Relaxed surfaces of Tl6Si2O7 (P-3)

Miller indices refer to the conventional cell with roughly a = 9.7 Å, c = 7.8 Å. A slab's termination, or an adsorbate's site, needn't be the most stable one. Unless it was free, the lattice is the bulk crystal's, which may come from another functional.

A (10-10) slab (28 O, 8 Si and 24 Tl atoms), relaxed in r2SCAN:
60
Lattice="7.9244 0 0 0 9.7365 0 0 0 30.6489" pbc="T T F"
Tl 2.986 5.287 6.982
Tl 6.977 6.094 7.124
O 0.824 5.077 8.27
O 5.149 5.235 8.333
Tl 6.966 1.95 9.376
Tl 2.94 1.8 9.519
O 2.983 4.692 9.603
Si 1.324 4.759 9.778
Si 4.634 4.799 9.804
Tl 4.978 8.145 9.945
Tl 0.953 8.26 9.963
O 0.894 3.289 10.32
O 5.108 3.325 10.291
O 0.984 5.94 10.841
O 4.924 5.939 10.934
O 7.094 8.317 11.632
O 2.786 8.388 11.587
O 7.035 1.289 11.822
O 2.89 1.351 11.889
O 4.95 9.551 12.435
Tl 6.986 5.994 12.457
Si 3.298 9.635 12.498
Si 6.608 9.61 12.493
Tl 5.044 2.84 12.637
Tl 2.896 6.138 12.557
Tl 0.937 2.696 12.697
O 2.886 9.481 14.064
O 7.007 9.508 14.068
Tl 0.955 8.117 14.916
Tl 4.994 8.103 15.07
Tl 2.93 1.633 15.579
Tl 6.969 1.619 15.733
O 0.917 0.228 16.581
O 5.038 0.256 16.585
Tl 2.88 6.896 18.012
Tl 6.987 7.041 17.952
Tl 5.028 3.599 18.092
Si 1.317 0.126 18.156
Si 4.626 0.102 18.151
O 2.974 0.186 18.214
Tl 0.938 3.742 18.192
O 0.889 8.447 18.827
O 5.035 8.386 18.76
O 0.83 1.42 19.017
O 5.138 1.348 19.062
O 3 3.797 19.715
O 6.94 3.797 19.808
O 7.031 6.448 20.329
O 2.817 6.412 20.358
Tl 6.971 1.477 20.685
Tl 2.947 1.591 20.704
Si 3.29 4.937 20.844
Si 6.601 4.977 20.871
O 4.941 5.044 21.046
Tl 4.984 7.936 21.13
Tl 0.958 7.787 21.273
O 2.776 4.501 22.316
O 7.101 4.66 22.378
Tl 0.947 3.642 23.525
Tl 4.938 4.45 23.667

A (10-10) slab (28 O, 8 Si and 24 Tl atoms), relaxed in r2SCAN:
60
Lattice="7.9244 0 0 0 9.7365 0 0 0 31.8794" pbc="T T F"
Tl 4.814 7.693 7.626
Tl 6.804 1.654 8.286
O 5.033 9.728 8.598
O 0.275 0.087 9.177
O 2.844 0.386 10.027
Si 4.477 0.201 10.119
Tl 7.078 7.449 10.149
Si 1.253 0.219 10.438
Tl 4.933 3.898 10.379
Tl 2.847 7.025 10.381
Tl 0.954 3.845 10.539
O 5.139 1.53 10.789
O 4.797 8.591 10.997
O 1.126 8.55 11.283
O 0.93 1.511 11.399
O 2.931 3.859 12.113
O 6.962 3.906 12.108
O 7.025 6.597 12.574
Tl 6.774 1.48 12.711
O 2.774 6.494 12.699
Tl 2.945 1.569 12.9
Si 6.598 5.128 13.125
Si 3.299 5.035 13.18
O 4.943 5.146 13.233
Tl 4.955 8.082 13.369
Tl 0.924 7.903 13.603
O 7.112 4.848 14.647
O 2.838 4.658 14.694
Tl 0.903 3.26 15.371
Tl 5.052 3.317 15.54
Tl 2.873 6.419 16.339
Tl 7.021 6.476 16.508
O 0.812 4.889 17.232
O 5.087 5.079 17.186
Tl 7 1.834 18.277
Tl 2.969 1.655 18.51
O 2.981 4.59 18.647
Si 4.626 4.702 18.699
Si 1.326 4.608 18.754
Tl 4.98 8.168 18.979
O 5.15 3.242 19.18
Tl 1.151 8.257 19.168
O 0.9 3.14 19.306
O 0.963 5.83 19.771
O 4.993 5.877 19.766
O 6.994 8.225 20.481
O 6.798 1.187 20.596
O 3.127 1.145 20.883
O 2.785 8.206 21.091
Tl 6.971 5.891 21.34
Si 6.671 9.517 21.441
Tl 5.077 2.712 21.498
Tl 2.992 5.838 21.5
Tl 0.847 2.288 21.73
Si 3.447 9.535 21.761
O 5.08 9.351 21.853
O 7.649 9.65 22.702
O 2.892 0.008 23.281
Tl 1.12 8.082 23.594
Tl 3.11 2.044 24.253

A (21-30) slab (56 O, 16 Si and 48 Tl atoms), relaxed in r2SCAN:
120
Lattice="7.9244 0 0 0 25.7604 0 0 0 30.8098" pbc="T T F"
Tl 0.951 22.43 7.161
Tl 4.944 21.496 7.291
O 7.121 21.773 8.562
O 2.771 21.944 8.565
Tl 6.957 25.457 9.141
Tl 2.983 25.306 9.156
Tl 2.97 3.849 9.391
O 4.949 21.888 9.919
Tl 6.972 4.408 10.081
Si 6.608 22.004 10.079
Si 3.298 22.054 10.089
O 0.819 2.881 10.293
O 5.126 2.98 10.422
Tl 0.962 13.259 10.444
Tl 4.958 12.589 10.614
O 0.875 0.186 10.694
O 5.133 0.253 10.696
Tl 0.97 19.242 10.683
O 6.946 23.477 10.675
O 3.012 23.511 10.764
Tl 4.974 19.141 10.885
O 2.98 1.696 11.025
O 2.836 20.842 11.067
O 7.024 20.813 11.106
Si 1.322 1.656 11.224
Si 4.631 1.689 11.264
O 7.135 12.765 11.905
O 2.763 12.941 11.909
Tl 0.941 24.013 12.187
Tl 5.042 24.162 12.271
Tl 6.995 16.281 12.432
Tl 2.926 16.16 12.453
O 1.001 1.867 12.804
O 4.91 1.838 12.863
O 4.953 12.901 13.233
O 0.934 19.476 13.225
O 4.997 19.569 13.267
Si 3.302 13.007 13.433
Si 6.612 12.963 13.426
Tl 2.891 21.22 13.439
Tl 4.963 4.163 13.522
Tl 6.999 21.081 13.539
Tl 0.953 4.201 13.608
Tl 0.955 10.224 13.883
O 5.117 16.933 13.886
Tl 5.005 10.074 14.049
O 6.966 14.423 14.05
O 0.843 16.885 14.008
Tl 6.973 0.902 14.081
O 2.992 14.442 14.145
Tl 2.911 0.926 14.257
O 6.999 11.748 14.424
O 2.874 11.755 14.37
O 2.979 18.325 14.431
Si 1.321 18.395 14.374
Si 4.632 18.412 14.352
O 7.057 3.22 14.941
O 2.812 3.283 14.951
Tl 2.886 6.913 15.23
Tl 6.979 7.104 15.241
Tl 0.945 14.976 15.569
Tl 5.039 15.168 15.58
O 5.112 18.798 15.859
O 0.867 18.861 15.869
Si 6.604 3.685 16.436
O 4.946 3.755 16.379
O 0.926 10.333 16.386
O 5.051 10.325 16.44
Si 3.292 3.668 16.458
Tl 5.014 21.155 16.553
O 4.932 7.638 16.665
Tl 0.951 21.178 16.728
O 7.081 5.195 16.801
O 0.959 7.658 16.76
Tl 2.919 12.006 16.76
O 2.808 5.147 16.924
Tl 6.97 11.856 16.927
Tl 6.972 17.879 17.201
Tl 0.926 1 17.271
Tl 2.962 17.917 17.287
Tl 5.034 0.86 17.371
Si 1.312 9.117 17.384
Si 4.623 9.073 17.376
O 2.928 2.512 17.543
O 6.991 2.605 17.584
O 2.971 9.18 17.577
O 3.014 20.242 17.946
O 6.923 20.213 18.006
Tl 0.93 5.799 18.378
Tl 4.999 5.92 18.357
Tl 2.882 23.679 18.539
Tl 6.983 23.827 18.623
O 5.161 9.139 18.901
O 0.789 9.315 18.905
Si 3.293 20.392 19.546
Si 6.602 20.424 19.586
O 5.088 1.238 19.743
O 0.901 1.268 19.704
O 4.944 20.385 19.785
Tl 2.95 2.939 19.925
O 4.912 24.33 20.046
Tl 6.954 2.839 20.127
O 2.792 21.827 20.114
O 7.049 21.894 20.116
O 0.978 24.364 20.135
Tl 2.966 9.492 20.196
Tl 6.963 8.821 20.366
O 2.798 19.101 20.388
O 7.105 19.199 20.517
Si 4.626 0.026 20.721
Si 1.316 0.076 20.73
Tl 0.953 17.673 20.729
O 2.976 0.193 20.89
Tl 4.954 18.232 21.419
Tl 0.968 22.383 21.669
Tl 4.941 22.535 21.654
O 5.154 0.137 22.245
O 0.804 0.308 22.248
Tl 2.98 0.585 23.519
Tl 6.974 25.411 23.648

A (11-20) slab (42 O, 12 Si and 36 Tl atoms), relaxed in r2SCAN:
90
Lattice="7.9244 0 0 0 16.8641 0 0 0 30.0851" pbc="T T F"
Tl 0.958 14.008 7.199
Tl 4.952 13.119 7.484
Tl 2.984 4.527 8.093
Tl 2.991 0.293 8.688
Tl 6.964 0.449 8.65
Tl 6.985 5.234 8.703
O 7.128 13.604 8.692
O 2.777 13.769 8.666
O 0.829 3.756 9.161
O 5.136 3.889 9.286
O 4.955 13.93 10.011
O 0.889 1.197 10.092
O 5.138 1.269 10.084
O 2.988 2.754 10.132
Si 3.305 14.122 10.154
Si 6.613 14.073 10.153
Si 1.329 2.746 10.323
Si 4.64 2.789 10.365
O 6.949 15.623 10.506
O 3.019 15.669 10.583
Tl 0.974 11.443 11.2
O 2.842 13.083 11.313
Tl 4.976 11.364 11.4
O 7.028 13.059 11.356
O 0.995 3.265 11.826
O 4.921 3.244 11.905
Tl 0.949 16.412 11.899
Tl 5.047 16.578 11.957
Tl 4.968 5.641 12.154
Tl 0.957 5.7 12.224
Tl 6.982 2.516 13.249
Tl 2.906 2.577 13.42
Tl 2.891 8.703 13.441
Tl 6.993 8.859 13.387
Tl 2.902 13.84 13.591
O 7.075 4.945 13.701
O 2.795 5.016 13.708
O 0.936 12.099 13.675
O 5.01 12.151 13.691
Tl 6.99 13.718 13.71
O 5.081 9.665 14.763
O 0.859 9.67 14.866
O 4.948 5.676 15.013
Si 1.319 11.224 14.987
Si 4.629 11.215 14.965
Si 3.295 5.649 15.121
Si 6.606 5.64 15.098
O 2.977 11.188 15.072
O 7.066 7.194 15.219
O 2.844 7.199 15.322
Tl 0.934 3.147 16.375
O 2.914 4.713 16.394
O 6.989 4.765 16.41
O 5.129 11.848 16.378
O 0.85 11.92 16.384
Tl 5.022 3.024 16.494
Tl 5.033 8.161 16.644
Tl 0.931 8.006 16.698
Tl 5.018 14.287 16.665
Tl 0.943 14.348 16.836
Tl 2.956 11.223 17.931
Tl 6.967 11.164 17.861
Tl 2.878 0.286 18.129
Tl 6.975 0.452 18.186
O 3.004 13.62 18.18
O 6.929 13.599 18.259
O 0.897 3.805 18.729
Tl 2.948 5.5 18.685
O 5.082 3.781 18.772
Tl 6.951 5.421 18.885
O 4.905 1.195 19.502
O 0.975 1.241 19.579
Si 3.285 14.075 19.72
Si 6.596 14.118 19.762
Si 4.62 2.742 19.932
Si 1.311 2.791 19.932
O 4.936 14.111 19.953
O 2.786 15.595 20.001
O 7.035 15.667 19.993
O 2.97 2.934 20.074
O 2.788 12.975 20.799
O 7.096 13.108 20.924
O 5.148 3.095 21.419
O 0.796 3.26 21.393
Tl 0.94 11.63 21.382
Tl 0.961 16.415 21.435
Tl 4.934 16.571 21.397
Tl 4.94 12.337 21.992
Tl 2.972 3.745 22.601
Tl 6.966 2.856 22.886

A (12-30) slab (56 O, 16 Si and 48 Tl atoms), relaxed in r2SCAN with the first 56 atoms held:
120
Lattice="7.9244 0 0 0 25.7604 0 0 0 28.7951" pbc="T T F"
O 2.848 23.204 11.539
O 7.043 23.234 11.556
Tl 6.972 4.002 11.936
Tl 0.953 21.613 11.852
Tl 2.918 4.099 12.034
O 2.848 6.514 12.019
O 7.043 6.484 12.037
Tl 5.007 21.577 11.985
O 5.077 11.317 12.348
Si 1.32 12.88 12.273
O 2.977 12.88 12.273
Si 4.631 12.88 12.273
O 0.882 11.318 12.382
O 7.043 8.923 13.226
Si 3.294 7.36 13.335
O 4.947 7.36 13.335
Si 6.604 7.36 13.335
O 2.848 8.923 13.26
O 5.077 13.726 13.589
O 0.882 13.756 13.572
Tl 5.007 16.141 13.574
Tl 2.918 24.424 13.623
Tl 0.953 16.238 13.672
Tl 6.972 24.388 13.756
O 0.882 22.767 14.052
O 5.077 22.797 14.069
Tl 2.918 19.318 14.349
Tl 6.972 19.451 14.314
Tl 5.007 10.123 14.446
Tl 0.953 9.99 14.481
O 2.848 6.644 14.726
O 7.043 6.673 14.743
Tl 0.953 5.053 15.04
Tl 6.972 13.202 15.123
Tl 5.007 5.017 15.172
Tl 2.918 13.299 15.221
O 2.848 15.714 15.206
O 7.043 15.685 15.224
O 5.077 20.518 15.535
Si 1.32 22.08 15.46
O 2.977 22.08 15.46
Si 4.631 22.08 15.46
O 0.882 20.518 15.569
O 2.848 18.123 16.447
O 7.043 18.123 16.413
Si 3.294 16.56 16.522
O 4.947 16.56 16.522
Si 6.604 16.56 16.522
Tl 2.918 7.864 16.81
O 5.077 22.927 16.776
O 0.882 22.956 16.759
Tl 5.007 25.341 16.761
Tl 6.972 7.828 16.943
Tl 0.953 25.438 16.859
O 0.882 6.207 17.239
O 5.077 6.237 17.256
Tl 2.97 4.729 6.44
Tl 6.97 5.737 7.09
Tl 0.969 23.056 7.333
O 0.815 4.309 7.693
O 5.121 4.425 7.742
Tl 4.949 22.447 7.771
Tl 6.958 1.034 7.999
Tl 2.956 0.855 8.089
O 7.111 23.204 8.832
O 2.776 23.301 8.805
O 2.973 3.65 8.939
Si 1.311 3.65 9.085
Si 4.632 3.679 9.092
O 5.086 2.124 9.21
O 0.891 2.089 9.263
Tl 2.983 13.931 9.55
O 4.949 23.785 10.077
Si 3.296 23.973 10.181
Si 6.609 23.964 10.171
O 6.934 25.556 10.18
O 2.989 25.574 10.258
O 0.943 4.534 10.402
Tl 4.986 6.907 10.39
Tl 6.963 14.96 10.39
O 4.978 4.508 10.454
Tl 0.955 6.993 10.467
O 0.9 13.56 10.861
O 5.055 13.603 10.884
Tl 6.963 10.301 11.084
Tl 2.914 10.129 11.171
Tl 0.938 0.837 11.382
Tl 5.02 1.015 11.38
Tl 2.904 2.665 17.415
Tl 6.986 2.843 17.413
Tl 5.011 19.311 17.624
Tl 0.962 19.139 17.711
O 2.869 15.838 17.911
O 7.024 15.881 17.934
Tl 6.969 22.448 18.328
O 2.946 24.932 18.341
Tl 0.962 14.481 18.406
Tl 2.939 22.534 18.405
O 6.982 24.906 18.393
O 4.935 3.867 18.538
O 0.99 3.885 18.615
Si 1.316 5.477 18.624
Si 4.628 5.467 18.614
O 2.975 5.655 18.718
Tl 4.942 15.509 19.246
O 7.033 1.591 19.533
O 2.839 1.556 19.585
Si 3.292 0.001 19.703
Si 6.613 0.03 19.71
O 4.951 0.03 19.856
O 5.149 6.139 19.99
O 0.813 6.237 19.963
Tl 4.968 2.825 20.706
Tl 0.966 2.646 20.796
Tl 2.975 6.994 21.024
O 2.804 25.015 21.053
O 7.11 25.131 21.102
Tl 6.956 6.384 21.462
Tl 0.955 23.704 21.705
Tl 4.955 24.711 22.355
